Relaxed structures from a DFT study of Ru(EtCp)2 adsorbed on Ru(0001) precovered with 5.0 H per nm²

They can include metastable forms and reference structures, such as a clean host or a free molecule. Learned potentials proposed many of the starting structures, and made any amorphous part.

A slab (H8Ru100), relaxed in rev-vdW-DF2 with the first 50 atoms held:
108
Lattice="13.5531 0 0 -6.7765 11.7373 0 0 0 27.5" pbc="T T F"
Ru 0 1.565 6
Ru 2.711 1.565 6
Ru 5.421 1.565 6
Ru 8.132 1.565 6
Ru 10.842 1.565 6
Ru -1.355 3.912 6
Ru 1.355 3.912 6
Ru 4.066 3.912 6
Ru 6.777 3.912 6
Ru 9.487 3.912 6
Ru -2.711 6.26 6
Ru 0 6.26 6
Ru 2.711 6.26 6
Ru 5.421 6.26 6
Ru 8.132 6.26 6
Ru -4.066 8.607 6
Ru -1.355 8.607 6
Ru 1.355 8.607 6
Ru 4.066 8.607 6
Ru 6.776 8.607 6
Ru -5.421 10.955 6
Ru -2.711 10.955 6
Ru 0 10.955 6
Ru 2.711 10.955 6
Ru 5.421 10.955 6
Ru 1.355 0.782 8.138
Ru 4.066 0.782 8.138
Ru 6.777 0.782 8.138
Ru 9.487 0.782 8.138
Ru 12.198 0.782 8.138
Ru 0 3.13 8.138
Ru 2.711 3.13 8.138
Ru 5.421 3.13 8.138
Ru 8.132 3.13 8.138
Ru 10.843 3.13 8.138
Ru -1.355 5.477 8.138
Ru 1.355 5.477 8.138
Ru 4.066 5.477 8.138
Ru 6.777 5.477 8.138
Ru 9.487 5.477 8.138
Ru -2.711 7.825 8.138
Ru 0 7.825 8.138
Ru 2.711 7.825 8.138
Ru 5.421 7.825 8.138
Ru 8.132 7.825 8.138
Ru -4.066 10.172 8.138
Ru -1.355 10.172 8.138
Ru 1.355 10.172 8.138
Ru 4.066 10.172 8.138
Ru 6.777 10.172 8.138
Ru 0.004 1.566 10.274
Ru 2.71 1.57 10.262
Ru 5.415 1.565 10.269
Ru 8.131 1.569 10.265
Ru 10.844 1.56 10.256
Ru -1.359 3.914 10.269
Ru 1.357 3.906 10.27
Ru 4.07 3.915 10.262
Ru 6.777 3.912 10.271
Ru 9.488 3.907 10.271
Ru -2.708 6.261 10.279
Ru 0.005 6.265 10.27
Ru 2.713 6.26 10.277
Ru 5.422 6.262 10.273
Ru 8.131 6.264 10.272
Ru -4.065 8.606 10.274
Ru -1.357 8.606 10.251
Ru 1.353 8.603 10.271
Ru 4.072 8.604 10.258
Ru 6.772 8.604 10.256
Ru -5.421 10.952 10.266
Ru -2.709 10.956 10.273
Ru 0.002 10.952 10.276
Ru 2.709 10.953 10.279
Ru 5.423 10.954 10.282
Ru 4.057 0.779 12.349
Ru 2.73 3.146 12.35
Ru 5.427 3.139 12.331
Ru 8.114 3.141 12.336
Ru 10.848 3.122 12.348
Ru 4.079 5.469 12.334
Ru 6.769 5.468 12.333
Ru -0.019 7.836 12.35
Ru 5.422 7.824 12.33
Ru 8.122 7.839 12.349
Ru -4.058 10.171 12.335
Ru 1.375 0.769 12.373
Ru 6.775 0.797 12.371
Ru 9.484 0.796 12.371
Ru 12.192 0.788 12.373
Ru -0.008 3.151 12.352
Ru -1.333 5.468 12.352
Ru 1.36 5.469 12.352
Ru 9.475 5.467 12.373
Ru -2.701 7.847 12.353
Ru 2.725 7.835 12.351
Ru 1.36 10.148 12.355
Ru 4.065 10.14 12.355
Ru 6.792 10.144 12.352
Ru -1.369 10.152 12.351
H 5.404 0.013 13.419
H 8.13 0.033 13.42
H 10.841 0.024 13.422
H 1.382 2.357 13.411
H 10.839 4.67 13.423
H 1.357 7.046 13.412
H 9.46 7.05 13.415
H -6.755 11.722 13.415
